Relaxed surfaces of Ga2ZnGeN4 (Pmn21)

Miller indices refer to the conventional cell with roughly a = 6.4 Å, b = 5.5 Å, c = 5.2 Å. A slab's termination, or an adsorbate's site, needn't be the most stable one. Unless it was free, the lattice is the bulk crystal's, which may come from another functional.

A (110) slab (12 Ga, 6 Ge, 24 N and 6 Zn atoms), relaxed in r2SCAN:
48
Lattice="5.1859 0 0 0 8.421 0 0 0 25.7073" pbc="T T F"
N 0.583 1.884 7.001
Zn 2.475 1.7 7.147
N 3.265 8.373 7.36
Ga 5.067 0.251 7.521
N 0.671 4.757 8.086
Ge 0.037 3.051 8.289
Ga 2.493 4.739 8.3
N 3.344 3.072 8.384
N 0.744 7.742 8.948
Ge 2.606 7.803 8.956
N 3.262 6.096 9.336
Ga 0.014 6.013 9.359
N 0.645 2.469 10.009
Ga 2.594 2.352 10.089
N 3.149 0.514 10.37
Zn 0.013 0.586 10.432
Zn 2.597 5.416 11.178
N 0.557 5.457 11.179
Ga 0.012 3.598 11.443
N 3.244 3.513 11.512
N 0.65 8.321 12.229
Ga 2.598 8.386 12.151
Ge 0.005 6.604 12.534
N 3.326 6.649 12.596
N 0.733 2.909 13.111
Ge 2.598 2.954 13.174
N 3.243 1.238 13.478
Ga 0.005 1.172 13.556
N 0.651 6.046 14.195
Ga 2.605 5.961 14.265
Zn 0.004 4.143 14.53
N 3.15 4.101 14.528
N 0.556 0.623 15.338
Zn 2.606 0.552 15.275
Ga 0.001 7.206 15.618
N 3.238 7.089 15.699
Ga 2.607 3.546 16.348
N 0.669 3.462 16.372
Ge 0.013 1.756 16.752
N 3.337 1.817 16.759
N 0.751 6.486 17.324
Ga 5.086 4.82 17.407
Ge 2.63 6.508 17.418
N 3.264 4.801 17.621
Ga 2.474 0.886 18.186
N 0.672 1.185 18.348
Zn 5.068 7.858 18.561
N 3.176 7.674 18.706

A (010) slab (8 Ga, 4 Ge, 16 N and 4 Zn atoms), relaxed in r2SCAN:
32
Lattice="5.1859 0 0 0 6.3946 0 0 0 23.0748" pbc="T T F"
N 3.253 1.529 6.998
N 3.253 4.865 6.998
Ga 5.043 1.583 7.267
Ga 5.043 4.812 7.267
N 0.768 0 7.733
Ge 2.641 0 7.755
Zn 2.601 3.197 7.773
N 0.589 3.197 7.967
N 3.144 0 9.622
Zn 5.18 0 9.753
Ge 0 3.197 9.79
N 3.337 3.197 9.823
Ga 2.615 1.589 10.587
N 0.662 1.689 10.627
N 0.662 4.706 10.627
Ga 2.615 4.805 10.587
N 3.255 1.509 12.448
N 3.255 4.886 12.448
Ga 0.022 1.608 12.488
Ga 0.022 4.787 12.488
N 0.744 0 13.252
Ge 2.593 0 13.285
Zn 2.587 3.197 13.322
N 0.551 3.197 13.453
N 3.182 0 15.108
Zn 0.008 0 15.302
Ge 0.048 3.197 15.32
N 3.361 3.197 15.342
Ga 2.45 1.615 15.808
Ga 2.45 4.78 15.808
N 0.66 1.668 16.077
N 0.66 4.726 16.077

A (230) slab (28 Ga, 14 Ge, 56 N and 14 Zn atoms), relaxed in r2SCAN:
112
Lattice="5.1859 0 0 0 22.0932 0 0 0 26.6171" pbc="T T F"
N 3.274 0.409 6.975
N 0.595 2.371 7.017
Zn 2.485 2.152 7.128
Ga 5.067 0.672 7.182
N 0.769 21.545 8.373
Ge 2.642 21.548 8.394
Ge 0.04 3.278 8.493
N 3.258 19.848 8.517
N 3.349 3.285 8.591
N 0.676 4.992 8.63
N 3.27 8.679 8.61
N 0.583 10.643 8.609
Zn 2.475 10.431 8.715
Ga 2.498 4.933 8.834
Ga 5.072 8.939 8.823
Ga 5.049 19.957 8.771
N 3.147 0.389 10.024
Zn 2.597 18.81 10.027
Zn 0.006 0.473 10.118
Ga 2.601 2.237 10.12
N 0.65 2.379 10.071
Ga 0.018 5.981 10.119
N 3.266 6.069 10.112
N 0.748 7.76 10.051
Ge 2.611 7.815 10.069
Ge 0.037 11.549 10.091
N 3.343 11.556 10.187
N 0.665 13.271 10.196
N 3.241 16.955 10.186
N 0.583 18.899 10.198
Ga 2.487 13.207 10.403
Ga 5.037 17.156 10.395
N 0.741 16.038 11.619
Ge 2.605 16.105 11.647
N 3.247 3.117 11.743
Ga 0.015 3.216 11.696
N 3.153 8.666 11.672
Ga 2.594 10.523 11.724
N 0.647 10.661 11.671
Ga 0.005 14.246 11.695
N 3.252 14.348 11.681
N 0.661 21.527 11.746
Ga 2.618 21.595 11.666
Zn 2.602 5.047 11.789
N 0.561 5.092 11.8
Zn 0.019 8.723 11.752
N 3.333 19.806 11.813
Ge 5.184 19.802 11.782
N 3.247 0.504 13.231
N 0.738 2.219 13.2
Ga 0.009 0.432 13.301
Ge 2.604 2.249 13.266
Ga 2.602 7.78 13.316
N 3.251 11.401 13.345
Ga 0.025 11.491 13.308
Zn 2.588 13.333 13.327
N 3.14 16.925 13.253
Zn 5.181 16.972 13.29
Ga 2.618 18.815 13.309
N 0.658 18.904 13.272
Ge 0.011 5.963 13.351
N 3.331 5.993 13.417
N 0.654 7.708 13.386
N 0.547 13.381 13.364
N 3.154 3.12 14.817
Zn 0.009 3.164 14.828
N 0.74 10.499 14.804
Ge 2.591 10.503 14.835
Ga 2.608 4.996 14.922
N 0.654 5.095 14.874
N 3.254 8.778 14.871
N 0.66 15.957 14.936
Ga 2.598 16.059 14.922
N 3.24 19.644 14.946
Ga 0.001 19.782 14.893
N 0.56 21.639 14.945
Zn 2.612 21.582 14.865
Ga 0.025 8.71 14.952
Ge 0.012 14.2 14.97
N 3.334 14.267 14.998
Ga 2.444 13.15 16.222
Ga 5.08 17.098 16.214
N 3.176 11.406 16.419
N 0.648 13.35 16.431
N 3.258 17.034 16.421
N 0.75 18.749 16.43
Ge 0.018 0.397 16.549
N 0.673 2.143 16.505
Ga 2.611 2.231 16.498
N 3.243 5.833 16.546
Ga 0.008 5.975 16.497
Zn 2.599 7.739 16.499
Ge 2.63 18.756 16.526
N 3.341 0.452 16.566
N 0.554 7.823 16.593
Zn 0.004 11.495 16.59
Ga 5.091 3.279 17.783
Ga 2.456 10.348 17.846
Ga 2.479 21.366 17.794
Zn 5.068 19.874 17.902
N 3.269 3.22 17.987
N 0.756 4.927 18.026
N 3.176 19.662 18.008
N 0.677 21.626 18.007
Ge 2.633 4.934 18.124
N 0.665 10.457 18.1
Ge 0.049 8.757 18.223
N 3.362 8.76 18.244
Ga 2.474 7.54 19.435
Zn 5.078 6.059 19.489
N 3.188 5.841 19.6
N 0.681 7.803 19.642

A (100) slab (8 Ga, 4 Ge, 16 N and 4 Zn atoms), relaxed in r2SCAN with the first 16 atoms held:
32
Lattice="5.1859 0 0 0 5.4793 0 0 0 25.2267" pbc="T T F"
N 3.143 0.835 10.167
Zn 0.001 0.899 10.167
N 0.724 4.467 10.167
Ge 2.589 4.538 10.167
N 3.235 3.652 11.67
Ga 2.591 1.818 11.762
Ga 5.184 3.661 11.77
N 0.642 1.828 11.862
Ge 5.181 0.942 13.365
N 3.317 1.012 13.365
N 0.55 4.644 13.365
Zn 2.594 4.58 13.365
N 0.642 1.828 14.867
Ga 2.591 1.818 14.967
Ga 5.184 3.661 14.959
N 3.235 3.652 15.059
N 3.332 0.988 6.985
N 0.584 4.612 6.965
Zn 2.484 4.729 7.117
Ge 5.053 0.734 7.222
N 0.67 1.848 8.44
Ga 2.61 1.835 8.529
Ga 5.184 3.651 8.524
N 3.245 3.653 8.657
N 3.157 0.824 16.582
Zn 0.006 0.871 16.65
N 0.731 4.468 16.579
Ge 2.599 4.533 16.594
Ga 2.421 1.939 17.974
Ga 5.1 3.403 17.961
N 3.262 3.622 18.058
N 0.645 1.765 18.328

A (120) slab (20 Ga, 10 Ge, 40 N and 10 Zn atoms), relaxed in r2SCAN:
80
Lattice="5.1859 0 0 0 13.9135 0 0 0 27.3588" pbc="T T F"
N 3.271 0.687 6.963
Ga 5.065 0.922 7.2
N 0.592 2.631 7.232
Zn 2.482 2.4 7.315
N 3.256 11.783 8.196
N 0.766 13.484 8.239
Ge 2.639 13.486 8.261
Ga 5.049 11.856 8.457
Ge 0.035 3.367 8.8
N 3.344 3.365 8.898
N 0.67 5.056 9.139
Ga 2.494 4.973 9.336
N 3.247 8.717 9.556
Zn 2.597 10.571 9.572
Ga 5.044 8.884 9.788
N 0.583 10.645 9.755
N 3.145 0.32 9.984
Zn 0.004 0.389 10.086
Ga 2.596 2.143 10.292
N 0.645 2.291 10.262
Ga 0.009 5.855 10.737
N 3.257 5.954 10.74
N 0.746 7.64 10.881
Ge 2.609 7.701 10.906
Ge 0 11.365 11.43
N 3.335 11.372 11.466
Ga 2.615 13.162 11.509
N 0.659 13.087 11.582
N 3.242 2.83 12.008
Ga 0.01 2.93 11.972
Zn 2.597 4.74 12.282
N 0.556 4.782 12.298
N 3.147 8.348 12.593
Zn 0.004 8.379 12.688
Ga 2.614 10.213 12.821
N 0.661 10.31 12.802
N 3.244 0.064 13.181
Ga 0.006 13.892 13.241
N 0.733 1.767 13.35
Ge 2.598 1.792 13.418
Ge 0.005 5.463 13.941
N 3.326 5.487 14.009
Ga 2.599 7.276 14.118
N 0.651 7.19 14.178
Ga 0.021 10.955 14.537
N 3.254 10.858 14.557
Zn 2.597 12.789 14.671
N 0.554 12.82 14.765
Zn 0.004 2.514 15.077
N 3.149 2.472 15.061
Ga 2.603 4.324 15.387
N 0.649 4.425 15.351
Ga 0.022 8.007 15.85
N 3.252 8.081 15.777
N 0.742 9.796 15.892
Ge 2.593 9.803 15.929
Ge 0.016 13.468 16.453
N 3.338 13.528 16.478
N 0.665 1.301 16.619
Ga 2.602 1.4 16.622
N 3.238 4.963 17.097
Ga 0.004 5.111 17.066
Zn 2.597 6.865 17.272
N 0.552 6.935 17.375
N 3.176 10.523 17.604
Ga 2.452 12.284 17.571
Zn 0.004 10.597 17.786
N 0.654 12.451 17.803
Ga 5.087 2.281 18.023
N 3.263 2.198 18.22
N 0.751 3.889 18.461
Ge 2.628 3.888 18.559
Ga 2.456 9.312 18.902
Ge 0.046 7.683 19.098
N 3.359 7.684 19.12
N 0.664 9.385 19.163
Zn 5.075 4.854 20.044
N 3.185 4.623 20.127
Ga 2.472 6.333 20.159
N 0.679 6.568 20.396
